Relaxed surfaces of CaAs2AgZn (P3m1)

Miller indices refer to the conventional cell with roughly a = 4.2 Å, c = 7.0 Å. A slab's termination, or an adsorbate's site, needn't be the most stable one. Unless it was free, the lattice is the bulk crystal's, which may come from another functional.

A (01-11) slab (3 Ag, 6 As, 3 Ca and 3 Zn atoms), relaxed in RPBE with the first 8 atoms held:
15
Lattice="4.2912 0 0 -2.1456 8.1207 0 0 0 23.5789" pbc="T T F"
Ag 2.146 4.684 6.836
As 0 6.095 6.901
Ca 0 0.075 7.295
As 2.146 2.171 7.485
Zn 0 3.399 8.301
Ag 0 6.322 9.564
As 2.146 7.626 10.286
Ca 2.146 1.702 10.549
As 0.001 3.903 10.822
Zn 2.146 5.247 11.561
Ag 0.001 0.167 12.813
As 2.146 1.265 13.817
Ca 0.001 3.437 13.759
As 2.146 5.554 14.129
Zn 0 6.897 14.169

A (01-11) slab (3 Ag, 6 As, 3 Ca and 3 Zn atoms), relaxed in RPBE with the first 8 atoms held:
15
Lattice="4.2912 0 0 -2.1456 8.1207 0 0 0 23.5789" pbc="T T F"
Zn 0 6.889 6.923
As 2.146 5.55 6.984
As 2.146 1.26 7.261
Ca 0 3.434 7.321
Ag 0 0.164 8.267
Zn 2.146 5.239 9.564
As 0 3.888 10.262
Ca 2.146 1.702 10.53
As 2.144 7.538 10.788
Ag -0.002 6.274 11.751
Zn 0 3.382 12.771
As 2.146 2.174 13.586
Ca -0.001 0.062 13.793
Ag 2.146 4.689 14.239
As 0 6.111 14.385

A (01-11) slab with H added as an adsorbate (6 Ag, 12 As, 6 Ca, 1 H and 6 Zn atoms), relaxed in RPBE with the first 16 atoms held:
31
Lattice="2.1456 8.1207 0 -8.5823 0 0 0 0 23.5789" pbc="T T F"
Zn -4.291 6.889 6.923
Zn 0 6.889 6.923
As -6.437 5.55 6.984
As -2.146 5.55 6.984
As -6.437 1.26 7.261
As -2.146 1.26 7.261
Ca -4.291 3.434 7.321
Ca 0 3.434 7.321
Ag -4.291 0.164 8.267
Ag 0 0.164 8.267
Zn -6.437 5.239 9.564
Zn -2.146 5.239 9.564
As -4.291 3.888 10.262
As 0 3.888 10.262
Ca -6.437 1.702 10.53
Ca -2.146 1.702 10.53
As -6.514 7.641 10.846
As -2.085 7.647 10.857
Ag -4.297 6.368 11.144
Ag -0.013 6.248 11.678
Zn -4.292 3.111 12.685
Zn 0.007 3.504 12.831
As -6.449 2.181 13.601
As -2.128 2.185 13.619
Ca -0.022 0.074 13.804
Ca -4.255 0.027 13.859
As -0.005 5.825 14.261
Ag -6.18 4.676 14.358
Ag -2.424 4.672 14.383
As -4.306 6.346 14.92
H -4.315 6.261 16.453

A (01-11) slab with H added as an adsorbate (6 Ag, 12 As, 6 Ca, 1 H and 6 Zn atoms), relaxed in RPBE with the first 16 atoms held:
31
Lattice="2.1456 8.1207 0 -8.5823 0 0 0 0 23.5789" pbc="T T F"
Zn -4.291 6.889 6.923
Zn 0 6.889 6.923
As -6.437 5.55 6.984
As -2.146 5.55 6.984
As -6.437 1.26 7.261
As -2.146 1.26 7.261
Ca -4.291 3.434 7.321
Ca 0 3.434 7.321
Ag -4.291 0.164 8.267
Ag 0 0.164 8.267
Zn -6.437 5.239 9.564
Zn -2.146 5.239 9.564
As -4.291 3.888 10.262
As 0 3.888 10.262
Ca -6.437 1.702 10.53
Ca -2.146 1.702 10.53
As -6.401 7.485 10.831
As -2.193 7.481 10.828
Ag -0.005 6.254 11.797
Ag -4.295 6.156 12.066
Zn -4.285 3.251 12.667
Zn -0.006 3.345 12.728
As -6.429 2.27 13.611
As -2.153 2.265 13.62
Ca -4.316 0.145 13.769
Ca 0.02 0.16 13.766
Ag -6.534 4.864 14.021
Ag -2.045 4.859 14.028
As 0.003 6.38 14.454
As -4.291 5.917 14.878
H -4.295 7.511 14.933

A (01-11) slab with H added as an adsorbate (6 Ag, 12 As, 6 Ca, 1 H and 6 Zn atoms), relaxed in RPBE with the first 16 atoms held:
31
Lattice="2.1456 8.1207 0 -8.5823 0 0 0 0 23.5789" pbc="T T F"
Ag -6.437 4.684 6.836
Ag -2.146 4.684 6.836
As -4.291 6.095 6.901
As 0 6.095 6.901
Ca -4.291 0.075 7.295
Ca 0 0.075 7.295
As -6.437 2.171 7.485
As -2.146 2.171 7.485
Zn -4.291 3.399 8.301
Zn 0 3.399 8.301
Ag -4.291 6.322 9.564
Ag 0 6.322 9.564
As -6.437 7.626 10.286
As -2.146 7.626 10.286
Ca -6.437 1.702 10.549
Ca -2.146 1.702 10.549
As -4.301 3.897 10.833
As 0.01 3.884 10.827
Zn -6.448 5.266 11.55
Zn -2.136 5.274 11.552
Ag -0.009 0.149 12.859
Ag -4.306 0.158 12.851
Ca -0.072 3.492 13.745
As -2.155 1.309 13.837
Ca -4.236 3.472 13.759
As -6.452 1.321 13.964
Zn -4.314 6.807 14.029
As -6.459 5.541 14.142
As -2.145 5.583 14.151
Zn 0.001 6.946 14.181
H -6.454 1.044 15.476

A (01-11) slab (6 Ag, 12 As, 6 Ca and 6 Zn atoms), relaxed in RPBE with the first 16 atoms held:
30
Lattice="2.1456 8.1207 0 -8.5823 0 0 0 0 23.5789" pbc="T T F"
Zn -4.291 6.889 6.923
Zn 0 6.889 6.923
As -6.437 5.55 6.984
As -2.146 5.55 6.984
As -6.437 1.26 7.261
As -2.146 1.26 7.261
Ca -4.291 3.434 7.321
Ca 0 3.434 7.321
Ag -4.291 0.164 8.267
Ag 0 0.164 8.267
Zn -6.437 5.239 9.564
Zn -2.146 5.239 9.564
As -4.291 3.888 10.262
As 0 3.888 10.262
Ca -6.437 1.702 10.53
Ca -2.146 1.702 10.53
As -6.379 7.527 10.796
As -2.221 7.523 10.803
Ag -0.01 6.375 11.596
Ag -4.298 6.127 11.976
Zn -4.295 3.186 12.701
Zn -0.007 3.533 12.82
As -6.462 2.194 13.591
As -2.13 2.184 13.597
Ca -4.271 0.058 13.811
Ca -0.019 0.086 13.765
Ag -6.22 4.719 14.234
As -0.008 5.893 14.18
Ag -2.379 4.707 14.251
As -4.3 6.351 14.658

A (01-11) slab with Cl added as an adsorbate (6 Ag, 12 As, 6 Ca, 1 Cl and 6 Zn atoms), relaxed in RPBE with the first 16 atoms held:
31
Lattice="2.1456 8.1207 0 -8.5823 0 0 0 0 23.5789" pbc="T T F"
Zn -4.291 6.889 6.923
Zn 0 6.889 6.923
As -6.437 5.55 6.984
As -2.146 5.55 6.984
As -6.437 1.26 7.261
As -2.146 1.26 7.261
Ca -4.291 3.434 7.321
Ca 0 3.434 7.321
Ag -4.291 0.164 8.267
Ag 0 0.164 8.267
Zn -6.437 5.239 9.564
Zn -2.146 5.239 9.564
As -4.291 3.888 10.262
As 0 3.888 10.262
Ca -6.437 1.702 10.53
Ca -2.146 1.702 10.53
As -6.408 7.47 10.901
As -2.182 7.456 10.894
Ag -0.004 6.205 11.936
Ag -4.297 6.187 12.116
Zn -4.257 3.201 12.602
Zn -0.033 3.194 12.654
As -6.411 2.292 13.523
As -2.186 2.209 13.635
Ca -8.438 0.104 14
Ca -4.44 0.094 13.987
Ag -6.801 4.729 14.266
Ag -1.765 4.686 14.292
As -0.004 6.511 14.614
As -4.274 5.355 14.678
Cl -4.298 7.647 15.934
